Relaxed point defects in HfNa2S3 (C2/m)

Each is one defect in a periodic cell, named by the atoms that it adds and removes. Nearby atoms may have rearranged, and its site needn't be the most stable one. Unless it was free, the lattice is the bulk crystal's, which may come from another functional.

One S vacancy (Hf8Na16S23, charge +2), loosely relaxed in r2SCAN:
47
Lattice="5.532 -5.7368 -6.5674 5.532 5.7368 -6.5674 7.706 -5.7368 6.5391" pbc="T T T"
Na 13.346 -1.803 -9.916
Na 9.941 0.046 -9.908
S 11.094 -2.038 -8.144
S 14.286 -3.646 -8.008
S 7.945 -0.014 -8.018
S 7.591 3.652 -7.992
S 7.546 -3.501 -7.737
Hf 9.173 -1.864 -6.794
Na 8.834 -5.723 -6.579
Hf 8.845 1.955 -6.606
Hf 12.228 -3.85 -6.541
Hf 5.513 3.704 -6.514
S 6.41 -5.703 -5.177
S 10.027 -3.599 -5.205
S 9.68 -0.053 -5.155
S 13.043 -5.746 -5.134
S 13.376 -2.095 -5.125
S 6.734 2.046 -5.114
Na 14.347 -7.555 -3.276
Na 11.044 -5.753 -3.297
Na 14.336 -3.941 -3.292
Na 11.002 -1.861 -3.344
Na 4.464 1.786 -3.305
Na 7.746 -4.033 -3.246
Na 7.84 0.154 -3.151
Na 4.21 -1.761 -3.131
S 12.223 -0.095 -1.558
S 5.4 -3.654 -1.485
S 12.018 -3.648 -1.471
S 8.697 -2.104 -1.495
S 5.728 0.008 -1.458
S 12.044 -7.835 -1.447
S 9.05 -5.738 -1.44
Hf 13.02 -9.793 -0.211
Na 13.216 -5.712 -0.102
Hf 9.933 -7.643 -0.003
Na 6.666 -5.706 0.018
Hf 9.922 -3.787 -0.008
Hf 6.612 -1.954 -0.039
Na 9.884 -0.032 0.014
S 11.219 -9.358 1.445
S 10.855 -5.729 1.436
S 7.831 -3.638 1.439
S 4.505 -2.094 1.414
S 11.132 -2.088 1.454
Na 8.779 -5.756 3.213
Na 5.502 -3.908 3.21

One Hf vacancy (Hf7Na16S24, charge -4), loosely relaxed in r2SCAN:
47
Lattice="5.532 -5.7368 -6.5674 5.532 5.7368 -6.5674 7.706 -5.7368 6.5391" pbc="T T T"
Na 9.931 0.077 -9.953
Na 13.269 -1.868 -9.84
S 7.85 -3.622 -8.155
S 14.254 -3.687 -8.03
S 11.019 -2.037 -8.006
S 7.969 0.016 -8.032
S 7.657 3.65 -8.004
Na 8.756 -5.689 -6.588
Na 15.557 -5.694 -6.576
Hf 12.156 -3.715 -6.581
Hf 8.694 -2.023 -6.59
Na 5.536 -0.127 -6.568
Hf 8.82 1.904 -6.53
S 13.051 -5.726 -5.15
S 13.294 -2.035 -5.164
S 9.834 0.05 -5.161
S 6.745 1.986 -5.159
S 10.054 -3.682 -5.14
S 6.505 -5.945 -5.011
S 16.454 -3.62 -5.013
S 6.886 -1.935 -5.017
Na 7.659 -3.954 -3.378
Na 4.513 -1.829 -3.401
Na 10.99 -5.735 -3.291
Na 14.297 -3.871 -3.305
Na 11.043 -1.872 -3.328
Na 7.788 0.007 -3.31
Na 4.475 1.867 -3.294
Na 14.267 -7.567 -3.201
S 11.897 -7.674 -1.58
S 12.269 -0.203 -1.593
S 5.418 -3.611 -1.47
S 8.727 -2.074 -1.462
S 5.727 0.015 -1.453
S 8.945 -5.681 -1.446
S 12.027 -3.758 -1.442
Hf 9.957 -3.832 -0.066
Hf 10.083 -7.762 -0.021
Na 6.623 -5.686 -0.015
Hf 6.622 -1.908 -0.023
Hf 13.239 -1.769 -0.039
S 10.806 -5.727 1.429
S 7.826 -3.609 1.432
S 4.521 -2.074 1.423
S 11.123 -2.086 1.404
Na 5.588 -3.947 3.339
Na 8.847 -5.664 3.35

One interstitial S atom (Hf8Na16S25, charge -2), loosely relaxed in r2SCAN:
49
Lattice="5.532 -5.7368 -6.5674 5.532 5.7368 -6.5674 7.706 -5.7368 6.5391" pbc="T T T"
Na 13.282 -1.787 -9.919
Na 9.97 0.024 -9.898
S 7.529 -3.653 -8.105
S 10.861 -2.162 -8.061
S 14.158 -3.631 -7.998
S 8.007 0.038 -7.998
Na 12.197 -0.178 -6.896
Hf 12.055 -3.89 -6.572
Hf 8.739 -1.979 -6.623
Na 5.6 0.029 -6.556
Hf 5.685 3.78 -6.642
Hf 9.121 1.864 -6.365
S 6.46 -5.707 -5.176
S 9.988 -3.695 -5.154
S 16.59 -3.692 -5.189
S 6.601 -2.157 -5.154
S 13.318 -2.058 -5.158
S 13.057 -5.731 -5.117
S 6.815 2.085 -5.127
S 9.335 -0.344 -5.004
Na 11.04 -1.805 -3.36
Na 11.024 -5.723 -3.342
Na 7.727 -3.905 -3.328
Na 14.385 -3.879 -3.316
Na 4.35 -1.787 -3.314
Na 4.441 1.772 -3.348
Na 14.382 -7.314 -3.169
Na 7.586 -0.026 -3.158
S 5.402 -3.578 -1.653
S 12.149 -3.657 -1.553
S 9.073 -5.709 -1.472
S 2.181 -2.092 -1.483
S 8.722 -2.109 -1.471
S 12.309 -0.038 -1.482
S 12.009 -7.773 -1.446
S 5.687 -0.03 -1.397
Na 3.225 0.097 -0.195
Hf 13.204 -9.559 -0.052
Hf 10.06 -3.712 -0.08
Hf 9.898 -7.641 0.01
Na 9.898 -0.077 0.007
Hf 6.594 -2.158 0.196
S 5.788 -4.195 1.318
S 10.879 -5.76 1.395
S 11.354 -2.058 1.372
S 4.308 -1.678 1.351
S 8.4 -3.366 1.57
Na 8.712 -5.678 3.142
Na 5.274 -3.934 3.743

One interstitial Hf atom (Hf9Na16S24, charge +4), loosely relaxed in r2SCAN:
49
Lattice="5.532 -5.7368 -6.5674 5.532 5.7368 -6.5674 7.706 -5.7368 6.5391" pbc="T T T"
Na 10.005 0.087 -9.887
Na 13.203 -1.78 -9.777
S 10.88 -2.034 -8.065
S 7.61 -3.684 -8.013
S 7.913 0.018 -8.041
S 14.141 -3.662 -7.942
Hf 12.01 -3.624 -6.657
Na 8.856 -5.724 -6.572
Hf 8.741 -1.941 -6.562
Na 12.106 0.018 -6.563
Hf 8.759 1.821 -6.616
Hf 5.64 3.819 -6.595
Na 15.486 -5.748 -6.515
Hf 5.584 -3.912 -6.515
S 9.983 -3.604 -5.174
S 9.712 -0.026 -5.166
S 6.495 -5.749 -5.122
S 6.672 -2.072 -5.15
S 13.279 -2.076 -5.095
S 6.797 2.101 -5.119
S 12.982 -5.827 -4.987
Hf 12.156 -7.754 -3.895
Na 7.61 -0.009 -3.412
Na 15.113 -7.565 -3.313
Na 7.682 -3.919 -3.333
Na 14.424 -3.878 -3.303
Na 4.372 -1.809 -3.342
Na 11.094 -1.806 -3.334
Na 4.48 1.772 -3.338
Na 10.788 -5.115 -3.247
Na 10.543 1.27 -2.96
S 11.946 -7.863 -1.524
S 5.42 -3.679 -1.5
S 12.132 -3.664 -1.501
S 8.808 -2.061 -1.519
S 12.368 -0.027 -1.455
S 8.985 -5.702 -1.404
S 2.2 -2.074 -1.432
S 5.693 0.034 -1.444
Hf 6.664 -1.937 -0.44
Hf 10.138 -3.832 -0.083
Na 13.231 -5.752 -0.044
Hf 9.771 -7.655 0.066
S 11.253 -2.109 1.349
S 11.127 -9.361 1.362
S 10.824 -5.733 1.399
S 7.869 -3.598 1.462
S 4.609 -2.137 1.503
Na 8.877 -5.778 3.33

Na in place of one Hf atom (Hf7Na17S24, charge -3), loosely relaxed in r2SCAN:
48
Lattice="5.532 -5.7368 -6.5674 5.532 5.7368 -6.5674 7.706 -5.7368 6.5391" pbc="T T T"
Na 9.94 0.039 -9.925
Na 13.263 -1.866 -9.843
S 7.827 -3.62 -8.136
S 14.25 -3.681 -8.033
S 11.001 -2.043 -8.01
S 7.965 0.011 -8.027
S 7.649 3.647 -8.011
Na 8.799 -5.713 -6.598
Na 15.504 -5.713 -6.573
Na 5.535 -3.822 -6.564
Hf 12.152 -3.728 -6.579
Hf 8.738 -1.999 -6.584
Na 5.533 -0.084 -6.566
Hf 5.536 3.91 -6.57
Hf 8.819 1.911 -6.538
S 13.301 -2.04 -5.153
S 9.82 0.04 -5.161
S 13.038 -5.727 -5.144
S 10.051 -3.681 -5.133
S 6.742 1.994 -5.148
S 6.506 -5.928 -5.028
S 16.472 -3.621 -5.031
S 6.875 -1.944 -5.026
Na 4.478 -1.812 -3.358
Na 10.99 -5.736 -3.286
Na 7.68 -3.948 -3.346
Na 14.308 -3.886 -3.306
Na 11.035 -1.865 -3.319
Na 7.782 0.002 -3.306
Na 4.462 1.854 -3.292
Na 14.292 -7.547 -3.239
S 11.901 -7.685 -1.568
S 12.267 -0.19 -1.569
S 5.411 -3.62 -1.465
S 8.721 -2.083 -1.457
S 5.731 0.013 -1.453
S 8.949 -5.698 -1.442
S 12.029 -3.74 -1.445
Hf 9.948 -3.83 -0.053
Hf 10.032 -7.737 -0.018
Na 6.617 -5.698 -0.016
Hf 6.618 -1.917 -0.021
S 10.806 -5.73 1.432
S 7.823 -3.618 1.433
S 4.521 -2.08 1.429
S 11.122 -2.089 1.408
Na 8.831 -5.689 3.325
Na 5.558 -3.948 3.314

Hf in place of one Na atom (Hf9Na15S24, charge +3), loosely relaxed in r2SCAN:
48
Lattice="5.532 -5.7368 -6.5674 5.532 5.7368 -6.5674 7.706 -5.7368 6.5391" pbc="T T T"
Na 13.238 -1.816 -9.851
Na 9.884 0.003 -9.865
S 14.273 -3.64 -8.052
S 7.624 -3.648 -7.984
S 10.924 -2.06 -8.037
S 7.721 -0.004 -7.953
S 7.627 3.648 -7.986
Hf 5.533 -3.869 -6.566
Hf 12.152 -3.82 -6.583
Hf 8.927 -1.972 -6.58
Hf 5.533 0.009 -6.57
Na 12.15 -0.002 -6.584
Hf 8.918 1.972 -6.576
S 6.626 -1.897 -5.193
S 9.726 0.001 -5.174
S 6.632 1.906 -5.184
S 6.439 -5.744 -5.113
S 13.028 -5.735 -5.149
S 10.026 -3.638 -5.121
S 13.377 -2.061 -5.129
Na 14.381 -7.564 -3.367
Na 10.973 -5.741 -3.367
Na 14.382 -3.915 -3.364
Na 7.7 -3.922 -3.286
Na 11.065 -1.818 -3.316
Na 4.388 -1.823 -3.236
Na 7.79 -0.004 -3.239
Na 4.387 1.829 -3.243
S 5.386 -3.676 -1.466
S 8.743 -2.1 -1.483
S 5.739 0.005 -1.453
S 12.329 -0.002 -1.489
S 12.141 -7.632 -1.409
S 9.044 -5.732 -1.428
S 12.136 -3.835 -1.419
Hf 9.837 -7.71 -0.026
Hf 9.845 -3.763 -0.024
Hf 6.618 -1.911 -0.021
Hf 13.239 -1.881 -0.036
Na 3.318 0.001 -0.012
Na 9.915 0.003 -0.025
S 11.047 -5.739 1.347
S 11.144 -9.38 1.381
S 7.844 -3.677 1.431
S 4.494 -2.1 1.446
S 11.144 -2.084 1.378
Na 8.886 -5.736 3.265
Na 5.535 -3.915 3.256
